Relaxed point defects in Th5Au2Bi (I4/mcm)

Each is one defect in a periodic cell, named by the atoms that it adds and removes. Nearby atoms may have rearranged, and its site needn't be the most stable one. Unless it was free, the lattice is the bulk crystal's, which may come from another functional.

One Bi vacancy (Au12Bi5Th30), relaxed in r2SCAN+rVV10:
47
Lattice="3.9216 3.9216 7.473 -7.8432 7.8432 0 11.7647 -27.4511 7.473" pbc="T T T"
Th 1.195 -2.717 2.221
Th -1.211 2.545 2.245
Th 2.736 -6.706 2.25
Th -2.438 -1.071 2.325
Bi -3.906 3.906 3.736
Bi -0.049 -7.834 3.777
Bi 4.041 -11.649 3.879
Th -0.911 -2.082 5.082
Th 1.071 2.438 5.148
Th -2.545 1.211 5.228
Th -1.137 5.107 5.223
Th 5.03 -14.56 5.285
Th 2.69 -8.965 5.269
Th 1.158 -5.061 5.261
Th 2.717 -1.195 5.252
Au 6.805 -12.837 7.38
Th 4.042 -11.699 7.377
Au 5.014 -8.853 7.432
Au 2.849 -6.738 7.42
Au 1.045 -2.802 7.434
Au 1.038 4.945 7.447
Au 6.723 -20.652 7.512
Au 4.932 -16.779 7.514
Au 2.816 -14.614 7.526
Au 5.017 -1.095 7.473
Au 2.906 1.015 7.473
Au -1.023 2.884 7.499
Au 8.916 -18.57 7.566
Th 7.777 -15.807 7.569
Th 3.911 -3.927 7.552
Th 0.055 0.109 7.819
Th 8.982 -20.766 9.685
Th 5.044 -14.454 9.677
Th 8.963 -12.955 9.696
Th 6.725 -10.542 9.742
Th 2.795 -8.952 9.661
Th 5.095 -6.658 9.794
Th 2.779 -1.139 9.807
Th 6.004 -18.697 9.864
Bi 7.727 -15.805 11.067
Bi 11.755 -19.559 11.169
Th 8.982 -18.465 12.612
Th 6.658 -12.938 12.625
Th 10.542 -14.568 12.677
Th 5.112 -8.963 12.723
Th 7.734 -15.741 14.6
Th 11.77 -19.598 14.867
